Relaxed structures from a DFT study of a free-standing (001) film of 2 cation layers cut from monoclinic (P21/c) ZrO2; with 2 × (O replaced by 2 F) on each face per 27 Å² cell

They can include metastable forms, forms that only their symmetry keeps from distorting, and reference structures, such as a clean host or a free molecule. Many lattices were held, and may come from another functional. Learned potentials proposed many of the starting structures, and made any amorphous part.

A film (8 F, 4 O and 4 Zr atoms), relaxed in r2SCAN+rVV10:
16
Lattice="5.1297 0 0 0 5.2336 0 0 0 20.7" pbc="T T F"
F 2.3 0.43 6.995
F 4.604 1.387 7.92
F 4.173 3.918 7.884
Zr 3.014 0.264 8.737
F 1.172 4.589 9.11
Zr 0.072 2.789 9.321
O 1.927 1.972 9.363
O 3.627 3.985 10.312
O 4.167 1.274 10.389
O 0.737 3.287 11.339
Zr 2.591 2.471 11.381
F 1.492 0.671 11.593
Zr 4.779 4.995 11.965
F 3.623 1.342 12.817
F 3.188 3.874 12.78
F 0.366 4.824 13.705
